Relaxed crystal structures

Ca2Rh3P3 (Immm), relaxed in r2SCAN:
{"group": "Immm", "cell": {"a": 3.979, "b": 4.017, "c": 33.632}, "sites": [["Ca", "4i", 0, 0, 0.1754], ["Ca", "4j", 0.5, 0, 0.0724], ["Rh", "2a", 0, 0, 0], ["Rh", "2c", 0.5, 0.5, 0], ["Rh", "4j", 0.5, 0, 0.2527], ["Rh", "4j", 0.5, 0, 0.39], ["P", "4i", 0, 0, 0.2888], ["P", "4i", 0, 0, 0.3562], ["P", "4j", 0.5, 0, 0.4583]]}

Sr2Rh3P3 (Immm), relaxed in r2SCAN:
{"group": "Immm", "cell": {"a": 4.037, "b": 4.188, "c": 34.263}, "sites": [["Sr", "4i", 0, 0, 0.1752], ["Sr", "4j", 0.5, 0, 0.0728], ["Rh", "2a", 0, 0, 0], ["Rh", "2c", 0.5, 0.5, 0], ["Rh", "4j", 0.5, 0, 0.2524], ["Rh", "4j", 0.5, 0, 0.3908], ["P", "4i", 0, 0, 0.2871], ["P", "4i", 0, 0, 0.3568], ["P", "4j", 0.5, 0, 0.4596]]}

Mg2Rh3As3 (Immm), relaxed in r2SCAN:
{"group": "Immm", "cell": {"a": 4.168, "b": 3.816, "c": 34.922}, "sites": [["Mg", "4i", 0, 0, 0.1685], ["Mg", "4j", 0.5, 0, 0.0669], ["Rh", "2a", 0, 0, 0], ["Rh", "2c", 0.5, 0.5, 0], ["Rh", "4j", 0.5, 0, 0.2563], ["Rh", "4j", 0.5, 0, 0.3895], ["As", "4i", 0, 0, 0.2894], ["As", "4i", 0, 0, 0.36], ["As", "4j", 0.5, 0, 0.4564]]}

Mg2Rh3P3 (Immm), relaxed in r2SCAN:
{"group": "Immm", "cell": {"a": 3.934, "b": 3.809, "c": 33.036}, "sites": [["Mg", "4i", 0, 0, 0.1729], ["Mg", "4j", 0.5, 0, 0.0704], ["Rh", "2a", 0, 0, 0], ["Rh", "2c", 0.5, 0.5, 0], ["Rh", "4j", 0.5, 0, 0.2554], ["Rh", "4j", 0.5, 0, 0.3885], ["P", "4i", 0, 0, 0.2902], ["P", "4i", 0, 0, 0.3556], ["P", "4j", 0.5, 0, 0.4565]]}

Ca2Rh3As3 (Immm), relaxed in r2SCAN:
{"group": "Immm", "cell": {"a": 4.152, "b": 4.073, "c": 35.454}, "sites": [["Ca", "4i", 0, 0, 0.174], ["Ca", "4j", 0.5, 0, 0.0708], ["Rh", "2a", 0, 0, 0], ["Rh", "2c", 0.5, 0.5, 0], ["Rh", "4j", 0.5, 0, 0.2525], ["Rh", "4j", 0.5, 0, 0.3915], ["As", "4i", 0, 0, 0.2881], ["As", "4i", 0, 0, 0.3603], ["As", "4j", 0.5, 0, 0.4584]]}

Sr2Rh3As3 (Immm), relaxed in r2SCAN:
{"group": "Immm", "cell": {"a": 4.195, "b": 4.238, "c": 36.14}, "sites": [["Sr", "4i", 0, 0, 0.1742], ["Sr", "4j", 0.5, 0, 0.071], ["Rh", "2a", 0, 0, 0], ["Rh", "2c", 0.5, 0.5, 0], ["Rh", "4j", 0.5, 0, 0.2513], ["Rh", "4j", 0.5, 0, 0.3928], ["As", "4i", 0, 0, 0.2861], ["As", "4i", 0, 0, 0.3614], ["As", "4j", 0.5, 0, 0.4599]]}
